Relaxed point defects in Ca4TeS3 (P21/m)

Each is one defect in a periodic cell, named by the atoms that it adds and removes. Nearby atoms may have rearranged, and its site needn't be the most stable one. Unless it was free, the lattice is the bulk crystal's, which may come from another functional.

One S vacancy (Ca32S23Te8, charge +2), loosely relaxed in r2SCAN+rVV10:
63
Lattice="2.3899 8.2505 -6.7668 2.3899 -8.2505 -6.7668 -11.9148 0 -6.7543" pbc="T T T"
Ca -7.693 1.031 -18.384
S -6.457 -1.027 -16.873
Ca -8.826 -4.961 -15.351
Ca -5.156 1.03 -15.288
Ca -5.18 -3.068 -15.243
Ca -1.808 -1.036 -15.197
S -0.665 -3.037 -13.566
Te -7.606 1.028 -13.568
Te -7.666 -3.013 -13.483
S -4.096 -1.021 -13.525
S -0.709 1.03 -13.512
S -4.096 3.08 -13.525
Te -7.665 5.076 -13.486
Ca -3.018 -3.07 -11.885
Ca -2.999 1.029 -11.865
Ca -3.018 5.13 -11.887
Ca 0.453 -1.001 -11.82
Ca 0.453 3.061 -11.821
Ca -6.394 -5.16 -11.717
Ca -6.332 -1.015 -11.661
Ca -9.835 1.031 -11.665
Ca -6.333 3.077 -11.663
Ca -6.394 7.22 -11.716
Ca -10.083 -3.124 -11.622
Ca -10.082 5.184 -11.623
S -1.847 -5.169 -10.2
S 1.704 -3.094 -10.211
S -1.864 -1.034 -10.185
S 1.701 1.031 -10.205
S -1.864 3.094 -10.186
S -5.251 -7.22 -10.138
S -8.847 -5.163 -10.105
S -5.26 -3.102 -10.098
S -8.833 -1.039 -10.081
S -5.247 1.032 -10.058
S -8.834 3.099 -10.079
S -5.258 5.161 -10.098
Ca 2.943 -1.004 -8.674
Ca 2.943 3.065 -8.672
Ca -0.74 -3.082 -8.603
Ca -11.215 -1.233 -8.583
Ca -0.756 1.031 -8.59
Ca -0.741 5.14 -8.603
Ca -1.013 -7.221 -8.477
Ca -7.569 -3.122 -8.474
Ca -4.198 -5.154 -8.43
Ca -4.154 -1.039 -8.409
Ca -7.571 1.03 -8.439
Ca -4.153 3.101 -8.408
Te 0.583 -5.198 -6.861
Te 0.581 7.256 -6.862
S -3.054 -3.151 -6.8
S -6.486 -1.042 -6.757
Te -10.139 1.029 -6.844
S -6.487 3.103 -6.758
Te 0.543 -0.985 -6.655
S -3.001 1.03 -6.713
Te 0.54 3.044 -6.653
Ca -2.066 -1.223 -5.173
Ca -2.068 3.284 -5.173
Ca -5.372 1.03 -5.138
S -0.688 -3.096 -3.444
S -4.236 -1.023 -3.433

One S vacancy (Ca32S23Te8, charge +1, atomic moments summing to 0.2 μB), loosely relaxed in r2SCAN+rVV10:
63
Lattice="2.3899 8.2505 -6.7668 2.3899 -8.2505 -6.7668 -11.9148 0 -6.7543" pbc="T T T"
Ca -7.693 1.03 -18.379
S -6.449 -1.031 -16.863
Ca -5.18 1.03 -15.265
Ca -5.19 -3.082 -15.242
Ca -1.783 -1.041 -15.183
Te -7.688 -3.067 -13.52
S -0.653 -3.077 -13.539
S -4.095 -1.028 -13.527
Te -7.659 1.031 -13.537
S -0.674 1.03 -13.531
S -4.095 3.087 -13.527
Te -7.685 5.126 -13.52
Ca -3.008 -3.082 -11.885
Ca -2.995 1.03 -11.877
Ca -3.008 5.141 -11.885
Ca 0.459 -1.015 -11.821
Ca 0.46 3.076 -11.821
Ca -6.388 -5.157 -11.703
Ca -6.359 -1.03 -11.682
Ca -6.358 3.09 -11.681
Ca -6.388 7.218 -11.703
Ca -10.082 -3.109 -11.618
Ca -9.969 1.029 -11.618
Ca -10.082 5.171 -11.62
S -1.862 -5.16 -10.2
S 1.705 -3.094 -10.211
S -1.866 -1.034 -10.196
S 1.702 1.03 -10.206
S -1.865 3.093 -10.196
S -5.254 -7.22 -10.111
S -8.84 -5.16 -10.096
S -5.26 -3.098 -10.093
S -8.821 -1.04 -10.086
S -5.255 1.03 -10.079
S -8.821 3.1 -10.087
S -5.26 5.158 -10.093
Ca 3.021 -5.086 -8.664
Ca 2.949 -1.017 -8.678
Ca 2.948 3.077 -8.677
Ca -0.739 -3.086 -8.6
Ca -0.75 1.03 -8.598
Ca -0.739 5.146 -8.6
Ca -0.901 -7.219 -8.528
Ca -7.578 -3.109 -8.475
Ca -7.576 1.03 -8.456
Ca -4.173 -5.149 -8.416
Ca -4.149 -1.033 -8.41
Ca -4.149 3.094 -8.41
Te 0.578 -5.179 -6.815
S -3.042 -3.113 -6.771
S -6.484 -1.039 -6.758
Te -10.105 1.029 -6.791
S -6.484 3.098 -6.759
Te 0.574 7.243 -6.819
Te 0.553 -1.005 -6.713
S -3.016 1.031 -6.74
Te 0.552 3.064 -6.71
Ca -1.998 -1.13 -5.111
Ca -5.375 1.03 -5.131
Ca -1.999 3.191 -5.111
S -0.687 -3.096 -3.441
S -4.251 -1.03 -3.433
Ca 0.631 -1.106 -1.896

One Te vacancy (Ca32S24Te7, charge +2), loosely relaxed in r2SCAN+rVV10:
63
Lattice="2.3899 8.2505 -6.7668 2.3899 -8.2505 -6.7668 -11.9148 0 -6.7543" pbc="T T T"
Ca -7.807 1.034 -18.269
S -6.413 -1.001 -16.895
Ca -5.19 -3.108 -15.221
Ca -1.747 -1.036 -15.155
Ca -5.19 1.034 -15.226
S -0.643 1.034 -13.551
Te -7.698 -3.22 -13.526
S -0.645 -3.089 -13.535
S -4.105 -1.041 -13.529
Te 3.032 -0.984 -13.537
Te -7.697 1.033 -13.527
S -4.104 3.109 -13.53
Te -7.697 5.287 -13.527
Ca -2.97 -3.08 -11.881
Ca -2.98 1.034 -11.888
Ca -2.97 5.146 -11.88
Ca 0.457 -1.014 -11.833
Ca 0.456 3.082 -11.832
Ca -6.378 -1.035 -11.712
Ca -6.375 3.103 -11.714
Ca -6.313 -5.075 -11.583
Ca -10.083 -3.105 -11.612
Ca -10.094 1.035 -11.622
Ca -10.083 5.171 -11.612
Ca -6.315 7.142 -11.583
S -1.877 -5.151 -10.198
S 1.693 -3.058 -10.226
S -1.867 -1.03 -10.2
S 1.697 1.034 -10.177
S -1.867 3.096 -10.199
S 1.694 5.126 -10.226
S -1.879 7.219 -10.199
S -5.298 -7.217 -10.134
S -8.803 -5.181 -10.128
S -5.257 -3.062 -10.074
S -5.263 1.035 -10.104
S -5.258 5.13 -10.074
S -8.866 -0.987 -10.026
S -8.865 3.054 -10.026
Ca 2.873 -5.074 -8.813
Ca 2.948 -1.044 -8.658
Ca 2.949 3.111 -8.658
Ca -0.758 -7.218 -8.613
Ca -0.755 -3.093 -8.596
Ca -0.753 1.033 -8.591
Ca -0.755 5.161 -8.597
Ca -7.58 -3.074 -8.456
Ca -7.505 1.034 -8.531
Ca -4.136 -5.147 -8.389
Ca -4.13 -1.019 -8.401
Ca -4.13 3.088 -8.401
Te 0.639 -5.202 -6.772
S -3.036 -3.094 -6.769
Te 0.566 -1.044 -6.753
S -3.044 1.034 -6.757
Te 0.566 3.111 -6.754
S -6.56 -0.982 -6.741
S -6.56 3.049 -6.742
Ca -1.957 -1.037 -5.073
Ca -5.376 1.034 -5.108
Ca -1.955 3.104 -5.073
S -0.665 1.034 -3.417
Ca 0.482 -1.108 -2.044

One Te vacancy (Ca32S24Te7, charge +1, atomic moments summing to 0.2 μB), relaxed in r2SCAN+rVV10:
63
Lattice="2.3899 8.2505 -6.7668 2.3899 -8.2505 -6.7668 -11.9148 0 -6.7543" pbc="T T T"
Ca -7.683 1.034 -18.373
S -6.427 -1.011 -16.881
Ca -5.191 -3.093 -15.234
Ca -1.756 -1.032 -15.161
Ca -5.19 1.034 -15.229
Te -7.696 -3.159 -13.525
S -0.641 -3.091 -13.536
S -4.105 -1.034 -13.521
Te 2.995 -1.006 -13.53
Te -7.696 1.034 -13.527
S -0.642 1.035 -13.538
S -4.105 3.101 -13.521
Te -7.699 5.224 -13.524
Ca -2.982 -3.087 -11.884
Ca -2.99 1.034 -11.882
Ca -2.982 5.154 -11.884
Ca 0.457 -1.025 -11.818
Ca 0.458 3.094 -11.818
Ca -6.382 -5.172 -11.68
Ca -6.386 -1.033 -11.692
Ca -6.385 3.1 -11.692
Ca -6.382 7.239 -11.681
Ca -10.086 -3.09 -11.607
Ca -10.092 1.034 -11.621
Ca -10.087 5.156 -11.606
S -1.876 -5.152 -10.196
S 1.714 -3.097 -10.199
S -1.874 -1.029 -10.197
S 1.736 1.034 -10.215
S -1.873 3.096 -10.196
S -1.876 7.219 -10.197
S -5.275 -7.217 -10.112
S -8.817 -5.172 -10.113
S -5.273 -3.104 -10.104
S -5.298 1.033 -10.072
S -5.273 5.173 -10.105
S -8.857 -1.005 -10.049
S -8.857 3.071 -10.049
Ca 2.938 -5.151 -8.712
Ca 2.953 -1.035 -8.677
Ca 2.953 3.102 -8.678
Ca -0.754 -7.218 -8.609
Ca -0.745 -3.092 -8.602
Ca -0.74 1.033 -8.602
Ca -0.745 5.16 -8.602
Ca -7.581 -3.09 -8.466
Ca -4.146 -5.15 -8.395
Ca -4.149 -1.027 -8.404
Ca -7.623 1.034 -8.444
Ca -4.149 3.095 -8.404
Te 0.606 -5.179 -6.765
S -3.031 -3.092 -6.769
Te 0.567 -1.037 -6.763
S -3.034 1.035 -6.767
Te 0.565 3.104 -6.765
S -6.528 -1.004 -6.748
S -6.529 3.072 -6.748
Ca -1.942 -1.032 -5.058
Ca -5.367 1.034 -5.115
Ca -1.942 3.1 -5.057
S -0.676 -3.085 -3.432
S -0.667 1.034 -3.419
Ca 0.548 -1.032 -1.944

One interstitial Ca atom (Ca33S24Te8, charge +2), loosely relaxed in r2SCAN+rVV10:
65
Lattice="2.3899 8.2505 -6.7668 2.3899 -8.2505 -6.7668 -11.9148 0 -6.7543" pbc="T T T"
Ca -7.749 0.976 -18.422
S -6.466 -1.145 -16.914
S -2.86 1.011 -16.851
Ca -5.064 0.489 -15.348
Ca -5.21 -3.174 -15.184
Ca -1.681 -1.061 -15.148
Ca -6.196 3.092 -14.543
Te -7.704 -3.076 -13.506
S -0.636 -3.113 -13.519
S -4.051 -1.119 -13.476
Te -7.721 0.958 -13.543
S -0.655 1.019 -13.531
Te -7.721 5.228 -13.542
S -3.942 3.095 -13.41
Ca 0.403 3.093 -11.859
Ca -2.943 -3.127 -11.844
Ca 0.442 -1.055 -11.831
Ca -2.947 0.995 -11.829
Ca -2.947 5.193 -11.829
Ca -6.371 -5.156 -11.697
Ca -10.139 -3.04 -11.655
Ca -6.326 -1.037 -11.712
Ca -6.326 7.225 -11.712
Ca -10.163 1.071 -11.606
Ca -10.164 5.115 -11.606
Ca -6.465 3.093 -11.395
S -8.894 -5.158 -10.284
S -1.874 -5.157 -10.167
S 1.683 -3.116 -10.198
S -1.863 -1.046 -10.184
S 1.661 0.992 -10.233
S -1.88 3.093 -10.185
S -5.249 -3.073 -10.084
S -8.854 -0.92 -10.146
S -5.271 1.012 -10.056
S -8.874 3.093 -10.06
S -5.272 5.175 -10.056
Ca 2.682 3.093 -8.82
Ca 2.904 -1.089 -8.723
Ca -0.747 -7.217 -8.576
Ca 2.917 -5.157 -8.637
Ca -0.747 -3.099 -8.576
Ca -7.453 -2.555 -8.579
Ca -0.77 1.027 -8.607
Ca -0.769 5.159 -8.607
Ca -4.123 -5.157 -8.403
Ca -4.069 -1.003 -8.381
Ca -7.599 1.111 -8.417
Ca -4.117 3.094 -8.37
S -3.044 -3.082 -6.764
Te 0.553 -0.999 -6.778
S -3.026 1.05 -6.753
Te 0.527 3.092 -6.769
Te 0.558 7.185 -6.78
Te 0.539 -5.158 -6.742
S -6.441 -0.944 -6.71
Te -10.092 1.016 -6.74
S -6.477 3.094 -6.726
Ca -1.949 -1.008 -5.063
Ca -5.332 1.064 -5.077
Ca -1.951 3.093 -5.025
S -0.728 -3.056 -3.466
S -4.253 -1.018 -3.416
S -0.705 1.053 -3.431
Ca 0.516 -0.975 -1.956

S in place of one Ca atom (Ca31S25Te8, charge +2), relaxed in r2SCAN+rVV10:
64
Lattice="2.3899 8.2505 -6.7668 2.3899 -8.2505 -6.7668 -11.9148 0 -6.7543" pbc="T T T"
S -6.408 -1.085 -16.895
Ca -5.241 1.028 -15.315
Ca -5.189 -3.101 -15.227
Ca -1.776 -1.028 -15.182
Te -7.718 -3.089 -13.553
S -0.615 1.028 -13.557
Te -7.72 5.152 -13.553
S -0.609 -3.069 -13.547
S -4.102 -1.034 -13.54
Te -7.717 1.028 -13.548
S -4.104 3.091 -13.54
Te -7.972 -7.219 -13.338
Te 3.078 -0.918 -13.307
S 4.149 1.028 -12.13
Ca -3.008 -3.089 -11.911
Ca -3.012 1.029 -11.922
Ca -3.007 5.145 -11.91
Ca 0.368 -1.016 -11.779
Ca 0.368 3.074 -11.781
Ca -6.371 -1.022 -11.722
Ca -6.372 3.08 -11.723
Ca -6.386 -5.094 -11.632
Ca -10.104 1.029 -11.646
Ca -6.386 7.153 -11.633
Ca -9.994 -3.029 -11.516
Ca -9.996 5.082 -11.518
S 1.607 1.029 -10.26
S -1.856 -5.157 -10.187
S 1.664 -3.114 -10.194
S -1.921 -1.021 -10.2
S -1.919 3.076 -10.199
S 1.665 5.171 -10.193
S -1.854 7.214 -10.185
S -5.266 -7.222 -10.115
S -8.795 -5.108 -10.123
S -5.247 -3.066 -10.086
S -5.259 1.028 -10.098
S -5.248 5.124 -10.087
S -8.846 -0.956 -10.029
S -8.846 3.013 -10.027
Ca 2.994 -0.977 -8.796
Ca 2.994 3.034 -8.795
Ca 2.956 -5.111 -8.742
Ca -0.821 -3.045 -8.696
Ca -0.819 5.099 -8.696
Ca -0.789 -7.22 -8.645
Ca -0.772 1.027 -8.58
Ca -7.579 -3.092 -8.46
Ca -7.51 1.028 -8.509
Ca -4.166 -5.166 -8.415
Ca -4.163 -1.026 -8.395
Ca -4.163 3.084 -8.396
S -3 -3.124 -6.78
Te 0.585 -1.14 -6.796
S -3.035 1.028 -6.758
Te 0.583 3.19 -6.797
S -6.537 -1 -6.745
S -6.537 3.057 -6.745
Te 0.69 -5.273 -6.537
Ca -1.931 -1.038 -5.073
Ca -5.39 1.028 -5.113
Ca -1.931 3.095 -5.072
S -0.699 1.028 -3.392
Ca 0.567 -1.08 -1.975

S in place of one Ca atom (Ca31S25Te8, charge -2), loosely relaxed in r2SCAN+rVV10:
64
Lattice="2.3899 8.2505 -6.7668 2.3899 -8.2505 -6.7668 -11.9148 0 -6.7543" pbc="T T T"
Ca -7.703 1.027 -18.384
S -6.5 3.053 -16.88
S -6.532 -1.022 -16.788
S -2.968 1.046 -16.735
Ca -5.202 -3.075 -15.203
Ca -1.74 -1.004 -15.189
Ca -5.207 1.051 -15.172
S -4.12 -4.989 -13.588
Te -7.707 -3.102 -13.483
S -0.626 -3.081 -13.511
S -4.097 -1.002 -13.477
Te 2.981 -1.018 -13.537
S -0.627 1.046 -13.519
Te -7.723 1.053 -13.482
S -4.095 3.104 -13.506
Te -7.693 5.168 -13.507
Ca -2.954 -3.129 -11.888
Ca -2.967 1.075 -11.894
Ca -2.992 5.322 -11.893
Ca 0.49 -1.028 -11.841
Ca 0.444 3.142 -11.833
Ca -6.222 -5.215 -11.732
Ca -6.382 -1.024 -11.678
Ca -6.369 3.122 -11.652
Ca -10.115 -3.089 -11.615
Ca -10.084 5.161 -11.589
Ca -10.08 1.037 -11.54
Ca -6.53 7.29 -11.486
S 1.731 -3.075 -10.187
S -1.79 -0.997 -10.245
S 1.73 1.05 -10.211
S -1.859 3.122 -10.221
S -1.835 -5.051 -10.127
S -5.248 -3.079 -10.089
S -8.831 -1.051 -10.085
S -5.238 1.038 -10.125
S -8.832 3.105 -10.057
S -5.276 5.18 -10.055
S -1.821 7.121 -10.041
Ca -0.805 -7.207 -8.659
Ca 2.963 -5.151 -8.67
Ca 2.946 3.108 -8.67
Ca -7.634 -3.261 -8.61
Ca -0.716 -3.078 -8.591
Ca 2.919 -1.023 -8.63
Ca -0.672 1.074 -8.637
Ca -0.73 5.132 -8.568
Ca -3.975 -0.999 -8.506
Ca -4.119 -5.166 -8.433
Ca -4.152 3.087 -8.354
Ca -7.409 0.989 -8.27
S -2.794 1.129 -6.899
Te 0.564 -5.168 -6.767
S -3.023 -3.087 -6.782
Te -10.077 1.047 -6.759
S -7.129 -1.408 -6.698
Te 0.54 -1.007 -6.719
Te 0.595 3.101 -6.717
S -5.444 -0.126 -6.464
Ca -2.084 -0.937 -5.084
Ca -1.993 3.08 -5.045
S -0.68 -3.088 -3.433
S -0.698 1.043 -3.418
Ca 0.573 -1.026 -1.923

S in place of one Ca atom (Ca31S25Te8, charge -4), relaxed in r2SCAN+rVV10:
64
Lattice="2.3899 8.2505 -6.7668 2.3899 -8.2505 -6.7668 -11.9148 0 -6.7543" pbc="T T T"
S -7.773 1.027 -17.266
S -6.108 -1.526 -16.841
Ca -5.585 1.028 -15.78
Ca -5.113 -3.223 -15.162
Ca -1.823 -1.021 -15.187
Te -7.705 -3.007 -13.62
S -0.706 1.033 -13.611
Te -7.702 5.072 -13.62
Te -7.742 -7.218 -13.475
S -0.658 -3.105 -13.544
S -4.071 -1.079 -13.479
Te 2.941 -1.002 -13.528
Te -7.634 1.035 -13.476
S -4.071 3.148 -13.481
Ca -2.973 -3.091 -11.868
Ca -3.01 1.035 -11.922
Ca -2.973 5.157 -11.868
Ca 0.431 -0.997 -11.833
Ca 0.433 3.063 -11.834
Ca -6.427 -5.09 -11.739
Ca -6.379 -1.042 -11.705
Ca -6.377 3.107 -11.703
Ca -6.425 7.157 -11.739
Ca -10.042 -3.108 -11.641
Ca -10.059 1.033 -11.632
Ca -10.043 5.176 -11.641
S -1.864 -5.162 -10.203
S 1.7 -3.098 -10.247
S -1.94 -1.073 -10.184
S 1.077 1.033 -10.203
S -1.938 3.14 -10.185
S -5.286 -7.217 -10.136
S -8.504 -4.665 -10.072
S -5.184 -3.053 -10.087
S -8.828 -0.965 -10.087
S -5.254 1.031 -10.071
S -8.829 3.03 -10.086
S -5.184 5.119 -10.086
Ca 3.059 -0.806 -9.005
Ca 3.06 2.869 -9.012
Ca -0.712 -7.216 -8.567
Ca 2.953 -5.159 -8.638
Ca -0.7 -3.105 -8.589
Ca -0.697 5.167 -8.588
Ca -7.65 1.033 -8.457
Ca -0.902 1.034 -8.529
Ca -4.212 -5.163 -8.421
Ca -7.503 -2.963 -8.399
Ca -4.139 -1.032 -8.404
Ca -4.137 3.097 -8.406
Te 0.555 -5.183 -6.759
S -3.048 -3.079 -6.776
Te 0.617 -1.016 -6.814
Te 0.613 3.078 -6.808
S -6.438 -0.981 -6.721
S -3.087 1.033 -6.715
S -6.435 3.045 -6.721
Ca -1.886 -1.045 -5.059
Ca -5.391 1.032 -5.063
Ca -1.887 3.112 -5.058
S -0.69 -3.084 -3.484
S -0.681 1.035 -3.462
S -4.253 -1.024 -3.434
Ca 0.562 -1.025 -1.873

S in place of one Ca atom (Ca31S25Te8, charge +1, atomic moments summing to 0.6 μB), relaxed in r2SCAN+rVV10:
64
Lattice="2.3899 8.2505 -6.7668 2.3899 -8.2505 -6.7668 -11.9148 0 -6.7543" pbc="T T T"
S -2.875 1.029 -16.858
S -6.363 -1.133 -16.818
Ca -5.256 1.028 -15.318
Ca -5.188 -3.102 -15.209
Ca -1.777 -1.032 -15.164
Te -7.717 -3.091 -13.539
S -0.629 -3.078 -13.533
S -4.096 -1.034 -13.511
Te -7.709 1.029 -13.532
S -0.614 1.029 -13.547
S -4.095 3.091 -13.511
Te -7.717 5.15 -13.54
Te -7.795 -7.223 -13.42
Te 2.975 -1.113 -13.431
S 4.115 1.03 -12.677
Ca -3.005 -3.091 -11.893
Ca -3.013 1.028 -11.907
Ca -3.004 5.147 -11.893
Ca 0.38 -0.999 -11.756
Ca 0.38 3.057 -11.756
Ca -6.373 -1.026 -11.707
Ca -6.373 3.083 -11.707
Ca -6.41 -5.096 -11.603
Ca -10.102 1.029 -11.637
Ca -6.409 7.153 -11.603
Ca -9.983 -3.058 -11.5
Ca -9.984 5.115 -11.5
S -1.866 -5.161 -10.185
S 1.683 -3.095 -10.201
S -1.932 -1.019 -10.19
S 1.529 1.029 -10.198
S -1.93 3.075 -10.189
S 1.684 5.153 -10.201
S -1.866 7.217 -10.186
S -8.754 -5.06 -10.051
S -5.24 -3.065 -10.073
S -5.26 1.029 -10.083
S -5.24 5.122 -10.073
S -8.834 -0.971 -10.047
S -8.834 3.028 -10.047
Ca 3.003 -0.95 -8.813
Ca 3.002 3.006 -8.812
Ca 2.965 -5.109 -8.731
Ca -0.812 -3.044 -8.694
Ca -0.81 5.101 -8.694
Ca -0.781 -7.223 -8.629
Ca -0.76 1.028 -8.563
Ca -7.54 1.028 -8.506
Ca -4.167 -5.161 -8.398
Ca -7.577 -3.092 -8.441
Ca -4.165 -1.028 -8.382
Ca -4.165 3.085 -8.382
S -3.019 -3.116 -6.766
Te 0.59 -1.123 -6.777
Te 0.587 3.18 -6.776
Te 0.582 -5.081 -6.665
S -6.533 -1.001 -6.73
S -3.04 1.028 -6.741
S -6.532 3.058 -6.73
Ca -1.93 -1.048 -5.063
Ca -5.398 1.028 -5.099
Ca -1.931 3.105 -5.063
S -0.698 1.028 -3.371
Ca 0.575 -1.084 -1.964

S in place of one Ca atom (Ca31S25Te8, charge -3, atomic moments summing to 0.6 μB), loosely relaxed in r2SCAN+rVV10:
64
Lattice="2.3899 8.2505 -6.7668 2.3899 -8.2505 -6.7668 -11.9148 0 -6.7543" pbc="T T T"
S -8.089 0.973 -17.336
S -6.149 -1.387 -16.82
Ca -5.531 1.031 -15.649
Ca -5.119 -3.188 -15.191
Ca -1.804 -1.022 -15.184
Te -7.689 -3.037 -13.586
Te 2.945 -1.011 -13.563
S -0.685 1.035 -13.597
Te -7.695 5.095 -13.59
Te -7.761 -7.217 -13.456
S -0.646 -3.102 -13.547
S -4.082 -1.059 -13.502
Te -7.654 1.03 -13.478
S -4.085 3.126 -13.506
Ca -2.969 -3.084 -11.887
Ca -3.005 1.034 -11.93
Ca 0.45 3.089 -11.852
Ca -2.973 5.152 -11.889
Ca 0.461 -1.01 -11.846
Ca -6.415 -5.119 -11.726
Ca -6.368 -1.033 -11.699
Ca -6.37 3.101 -11.7
Ca -6.41 7.181 -11.733
Ca -10.051 -3.131 -11.64
Ca -10.068 1.038 -11.621
Ca -10.05 5.217 -11.638
S -1.868 -5.156 -10.214
S 1.716 -3.086 -10.241
S -1.907 -1.048 -10.196
S 1.218 1.048 -10.2
S -1.914 3.116 -10.199
S -5.288 -7.218 -10.119
S -8.564 -4.801 -10.058
S -5.194 -3.061 -10.099
S -8.825 -0.99 -10.097
S -5.25 1.034 -10.073
S -8.827 3.062 -10.094
S -5.192 5.126 -10.099
Ca 3.048 -0.903 -8.878
Ca 3.062 2.937 -8.917
Ca -0.715 -7.215 -8.585
Ca 2.955 -5.164 -8.648
Ca -0.702 -3.102 -8.601
Ca -0.703 5.164 -8.607
Ca -7.651 1.035 -8.456
Ca -0.849 1.037 -8.537
Ca -4.196 -5.162 -8.42
Ca -7.516 -2.999 -8.43
Ca -4.138 -1.03 -8.411
Ca -4.138 3.1 -8.408
Te 0.56 -5.179 -6.776
S -3.039 -3.079 -6.784
Te 0.614 -1.025 -6.798
Te 0.621 3.095 -6.799
S -6.449 -0.993 -6.739
S -3.06 1.035 -6.737
S -6.448 3.059 -6.734
Ca -1.895 -1.044 -5.056
Ca -5.386 1.034 -5.086
Ca -1.89 3.113 -5.059
S -0.672 -3.098 -3.48
S -0.674 1.036 -3.471
S -4.26 -1.026 -3.449
Ca 0.567 -1.023 -1.884

Te in place of one Ca atom (Ca31S24Te9, charge +2), relaxed in r2SCAN+rVV10:
64
Lattice="2.3899 8.2505 -6.7668 2.3899 -8.2505 -6.7668 -11.9148 0 -6.7543" pbc="T T T"
Te -7.728 1.031 -18.528
S -6.493 -0.978 -16.93
S -2.888 1.032 -16.863
S -6.493 3.04 -16.927
Ca -5.181 -3.125 -15.212
Ca -1.769 -1.029 -15.171
Ca -5.201 1.032 -15.232
Te -7.798 -7.219 -13.458
Te -7.707 -3.099 -13.535
S -0.636 -3.082 -13.538
S -4.112 -1.038 -13.536
Te -7.709 1.032 -13.538
S -0.63 1.032 -13.532
S -4.112 3.101 -13.536
Te -7.708 5.167 -13.536
Te 3.002 -0.991 -13.445
Ca -2.998 -3.091 -11.89
Ca -3.004 1.032 -11.899
Ca -2.998 5.153 -11.889
Ca 0.396 -1.046 -11.811
Ca 0.397 3.109 -11.812
Ca -6.359 -5.128 -11.671
Ca -6.387 -1.022 -11.7
Ca -6.387 3.086 -11.7
Ca -6.358 7.193 -11.671
Ca -10.071 -3.033 -11.582
Ca -10.096 1.032 -11.63
Ca -10.072 5.096 -11.584
S 1.759 1.032 -10.276
S -1.868 -5.151 -10.18
S 1.678 -3.098 -10.195
S -1.889 -1.023 -10.193
S -1.888 3.085 -10.193
S 1.678 5.161 -10.194
S -1.868 7.214 -10.18
S -5.272 -3.086 -10.088
S -8.846 -1.007 -10.058
S -5.266 1.032 -10.089
S -8.847 3.071 -10.057
S -5.272 5.149 -10.088
Ca 2.952 -5.131 -8.726
Ca 2.949 -1.026 -8.689
Ca 2.949 3.089 -8.689
Ca -0.778 -7.219 -8.627
Ca -0.79 -3.067 -8.636
Ca -0.79 5.13 -8.636
Ca -7.558 1.031 -8.496
Ca -0.834 1.03 -8.548
Ca -4.159 -5.158 -8.405
Ca -7.57 -3.062 -8.446
Ca -4.164 -1.031 -8.401
Ca -4.165 3.094 -8.401
S -3.026 -3.105 -6.771
Te 0.553 -1.056 -6.784
S -3.056 1.032 -6.757
Te 0.55 3.118 -6.786
Te 0.614 -5.195 -6.677
S -6.516 -1.013 -6.75
S -6.516 3.076 -6.75
Ca -1.946 -1.031 -5.054
Ca -5.386 1.031 -5.103
Ca -1.946 3.094 -5.053
S -0.697 1.032 -3.412
Ca 0.562 -1.056 -1.96

Te in place of one Ca atom (Ca31S24Te9, charge -4), loosely relaxed in r2SCAN+rVV10:
64
Lattice="2.3899 8.2505 -6.7668 2.3899 -8.2505 -6.7668 -11.9148 0 -6.7543" pbc="T T T"
Ca -7.653 1.031 -18.22
S -6.716 -1.269 -16.921
Te -4.576 1.116 -15.451
Ca -5.246 -3.018 -15.173
Ca -2.056 -0.828 -15.161
S -0.642 -3.088 -13.55
Te -7.709 -7.219 -13.475
Te 2.927 -0.994 -13.522
Te -7.733 1.036 -13.479
S -0.678 1.031 -13.494
Te -7.715 -3.202 -13.429
Te -7.694 5.262 -13.434
S -4.129 -1.377 -13.201
S -4.097 3.455 -13.131
Ca -3.223 1.032 -12.155
Ca -2.974 -3.276 -11.816
Ca 0.413 -1.045 -11.835
Ca 0.403 3.116 -11.835
Ca -2.971 5.383 -11.799
Ca -6.431 -1.075 -11.682
Ca -6.419 3.138 -11.675
Ca -10.166 5.075 -11.658
Ca -10.083 1.027 -11.599
Ca -6.461 -5.383 -11.34
Ca -6.498 7.448 -11.314
S -4.487 -7.257 -10.539
S -1.742 -5.162 -10.215
S -9.139 -4.915 -10.195
S 1.67 -3.116 -10.194
S -1.866 -1.06 -10.222
S 1.69 1.035 -10.212
S -1.862 3.138 -10.206
S 1.665 5.182 -10.192
S -8.893 -1.021 -10.057
S -5.274 1.03 -10.118
S -8.889 3.075 -10.053
S -5.294 -3.171 -10.04
S -5.313 5.244 -10.018
Ca 2.94 -5.161 -8.65
Ca -0.726 1.039 -8.739
Ca -0.815 -7.216 -8.621
Ca -0.772 -3.119 -8.604
Ca 2.987 -1.059 -8.62
Ca 2.984 3.127 -8.624
Ca -0.771 5.189 -8.599
Ca -4.128 -1.09 -8.494
Ca -7.593 1.009 -8.47
Ca -4.129 3.155 -8.493
Ca -4.392 -5.34 -8.416
Ca -7.611 -3.289 -8.412
S -6.414 -1.022 -6.912
S -2.841 1.035 -6.938
S -6.428 3.069 -6.892
Te 0.529 -5.189 -6.758
S -3.024 -3.094 -6.789
Te 0.527 -0.994 -6.83
Te 0.536 3.069 -6.815
Ca -5.103 1.031 -5.507
Ca -1.909 -1.048 -5.076
Ca -1.911 3.119 -5.076
Ca 1.726 -2.995 -4.911
S -4.105 -1.016 -3.439
S -0.682 1.035 -3.438
Ca 0.558 -1.03 -1.885
